Relaxed crystal structures

Ca2P2O7·H2O (P21/c), relaxed in r2SCAN:
{"group": "P2_1/c", "cell": {"a": 9.952, "b": 6.754, "c": 11.206, "beta": 120.4}, "sites": [["Ca", "4e", 0.0472, 0.0129, 0.2475], ["Ca", "4e", 0.3003, 0.2075, 0.0642], ["H", "4e", 0.3699, 0.5916, 0.9199], ["H", "4e", 0.3675, 0.1259, 0.3701], ["P", "4e", 0.1089, 0.747, 0.0617], ["P", "4e", 0.3342, 0.5042, 0.3026], ["O", "4e", 0.0192, 0.2248, 0.4], ["O", "4e", 0.0494, 0.7193, 0.909], ["O", "4e", 0.1882, 0.5556, 0.6201], ["O", "4e", 0.2194, 0.0369, 0.8517], ["O", "4e", 0.2304, 0.569, 0.1376], ["O", "4e", 0.3246, 0.0395, 0.4147], ["O", "4e", 0.4074, 0.1857, 0.7899], ["O", "4e", 0.4444, 0.6715, 0.3796]]}

Ca4Ga7AlO16 (Pm), relaxed in r2SCAN:
{"group": "Pm", "cell": {"a": 9.082, "b": 2.969, "c": 10.543, "beta": 89.8}, "sites": [["Ca", "1a", 0.7575, 0, 0.6547], ["Ca", "1b", 0.7441, 0.5, 0.1536], ["Ca", "1b", 0.2437, 0.5, 0.343], ["Ca", "1a", 0.2599, 0, 0.8464], ["Al", "1a", 0.42, 0, 0.1036], ["Ga", "1b", 0.0833, 0.5, 0.6035], ["Ga", "1b", 0.5812, 0.5, 0.8977], ["Ga", "1a", 0.919, 0, 0.395], ["Ga", "1a", 0.4362, 0, 0.6105], ["Ga", "1b", 0.0688, 0.5, 0.1101], ["Ga", "1b", 0.5639, 0.5, 0.3852], ["Ga", "1a", 0.9365, 0, 0.888], ["O", "1a", 0.2115, 0, 0.157], ["O", "1b", 0.2966, 0.5, 0.6607], ["O", "1b", 0.7954, 0.5, 0.8409], ["O", "1a", 0.7051, 0, 0.337], ["O", "1a", 0.1191, 0, 0.4773], ["O", "1b", 0.383, 0.5, 0.9834], ["O", "1b", 0.8826, 0.5, 0.521], ["O", "1a", 0.613, 0, 0.0256], ["O", "1a", 0.5266, 0, 0.7846], ["O", "1b", 0.9769, 0.5, 0.2825], ["O", "1b", 0.4713, 0.5, 0.2117], ["O", "1a", 0.0262, 0, 0.7156], ["O", "1a", 0.4188, 0, 0.4261], ["O", "1b", 0.0836, 0.5, 0.9263], ["O", "1b", 0.582, 0.5, 0.5709], ["O", "1a", 0.9206, 0, 0.0718]]}

Ca8Ga15AlO32 (Pm), relaxed in r2SCAN:
{"group": "Pm", "cell": {"a": 9.106, "b": 5.954, "c": 10.546, "beta": 90}, "sites": [["Ca", "1a", 0.7575, 0, 0.6547], ["Ca", "1b", 0.7538, 0.5, 0.6533], ["Ca", "2c", 0.7398, 0.2502, 0.1544], ["Ca", "2c", 0.2415, 0.2494, 0.3453], ["Ca", "1a", 0.2556, 0, 0.8437], ["Ca", "1b", 0.2555, 0.5, 0.8442], ["Ga", "1a", 0.4151, 0, 0.1034], ["Ga", "1b", 0.4157, 0.5, 0.1037], ["Ga", "2c", 0.0821, 0.2494, 0.6034], ["Ga", "2c", 0.5794, 0.249, 0.8942], ["Ga", "1a", 0.9156, 0, 0.3955], ["Ga", "1b", 0.9159, 0.5, 0.3957], ["Al", "1a", 0.4382, 0, 0.6112], ["Ga", "1b", 0.4325, 0.5, 0.6113], ["Ga", "2c", 0.0621, 0.2502, 0.1114], ["Ga", "2c", 0.562, 0.2487, 0.3894], ["Ga", "1a", 0.9339, 0, 0.8882], ["Ga", "1b", 0.9336, 0.5, 0.8877], ["O", "1a", 0.2018, 0, 0.1605], ["O", "1b", 0.2022, 0.5, 0.1605], ["O", "2c", 0.2978, 0.2425, 0.6577], ["O", "2c", 0.7937, 0.2501, 0.8381], ["O", "1a", 0.7017, 0, 0.3392], ["O", "1b", 0.7016, 0.5, 0.3403], ["O", "1a", 0.1148, 0, 0.4766], ["O", "1b", 0.1169, 0.5, 0.4775], ["O", "2c", 0.3799, 0.2499, 0.977], ["O", "2c", 0.8806, 0.2506, 0.5221], ["O", "1a", 0.6152, 0, 0.0204], ["O", "1b", 0.6151, 0.5, 0.0213], ["O", "1a", 0.5219, 0, 0.7799], ["O", "1b", 0.5241, 0.5, 0.7828], ["O", "2c", 0.9708, 0.2502, 0.2832], ["O", "2c", 0.4709, 0.2492, 0.2164], ["O", "1a", 0.0257, 0, 0.7159], ["O", "1b", 0.0275, 0.5, 0.7159], ["O", "1a", 0.4154, 0, 0.4326], ["O", "1b", 0.4175, 0.5, 0.4281], ["O", "2c", 0.0797, 0.2501, 0.9274], ["O", "2c", 0.5776, 0.2432, 0.5736], ["O", "1a", 0.9156, 0, 0.0718], ["O", "1b", 0.9157, 0.5, 0.0716]]}

Ca4Ga7AlO16 (P21), relaxed in r2SCAN:
{"group": "P2_1", "cell": {"a": 7.73, "b": 9.094, "c": 10.289, "beta": 90.05}, "sites": [["Ca", "2a", 0.0077, 0.0039, 0.1133], ["Ca", "2a", 0.4997, 0, 0.6127], ["Ca", "2a", 0.4934, 0.0469, 0.1776], ["Ca", "2a", 0.0075, 0.0483, 0.6817], ["Al", "2a", 0.6806, 0.6719, 0.0941], ["Ga", "2a", 0.8139, 0.6725, 0.5939], ["Ga", "2a", 0.286, 0.6732, 0.1171], ["Ga", "2a", 0.2144, 0.6736, 0.6176], ["Ga", "2a", 0.6926, 0.3479, 0.1291], ["Ga", "2a", 0.8108, 0.3455, 0.6285], ["Ga", "2a", 0.2429, 0.3455, 0.1499], ["Ga", "2a", 0.2621, 0.3449, 0.6544], ["O", "2a", 0.4812, 0.6113, 0.034], ["O", "2a", 0.0227, 0.6095, 0.5302], ["O", "2a", 0.2419, 0.8539, 0.0434], ["O", "2a", 0.2571, 0.8551, 0.5437], ["O", "2a", 0.1842, 0.1942, 0.0417], ["O", "2a", 0.3298, 0.1958, 0.5463], ["O", "2a", 0.1363, 0.5159, 0.0902], ["O", "2a", 0.3659, 0.5168, 0.5949], ["O", "2a", 0.6522, 0.8368, 0.1782], ["O", "2a", 0.8423, 0.8442, 0.682], ["O", "2a", 0.473, 0.3211, 0.1992], ["O", "2a", 0.0311, 0.3214, 0.699], ["O", "2a", 0.7977, 0.1811, 0.2021], ["O", "2a", 0.708, 0.1784, 0.7022], ["O", "2a", 0.7462, 0.5294, 0.1999], ["O", "2a", 0.7542, 0.5228, 0.7065]]}

Ca4Ga7AlO16 (Pm), relaxed in r2SCAN:
{"group": "Pm", "cell": {"a": 5.722, "b": 7.804, "c": 7.157, "beta": 101.61}, "sites": [["Ca", "1a", 0.2328, 0, 0.4296], ["Ca", "1b", 0.2312, 0.5, 0.426], ["Ca", "2c", 0.7705, 0.2488, 0.5754], ["Ga", "1a", 0.3472, 0, 0.8644], ["Ga", "1b", 0.3466, 0.5, 0.8646], ["Ga", "2c", 0.6565, 0.2484, 0.1361], ["Al", "1a", 0.8457, 0, 0.8871], ["Ga", "1b", 0.8444, 0.5, 0.8842], ["Ga", "2c", 0.1569, 0.2487, 0.116], ["O", "1a", 0.0355, 0, 0.6931], ["O", "1b", 0.04, 0.5, 0.6868], ["O", "2c", 0.9627, 0.2496, 0.3151], ["O", "1a", 0.1374, 0, 0.0752], ["O", "1b", 0.1443, 0.5, 0.0781], ["O", "2c", 0.8561, 0.2444, 0.9202], ["O", "1a", 0.5663, 0, 0.6884], ["O", "1b", 0.557, 0.5, 0.6815], ["O", "2c", 0.4451, 0.2477, 0.3191], ["O", "1a", 0.6484, 0, 0.0699], ["O", "1b", 0.6441, 0.5, 0.0737], ["O", "2c", 0.36, 0.2499, 0.9274]]}
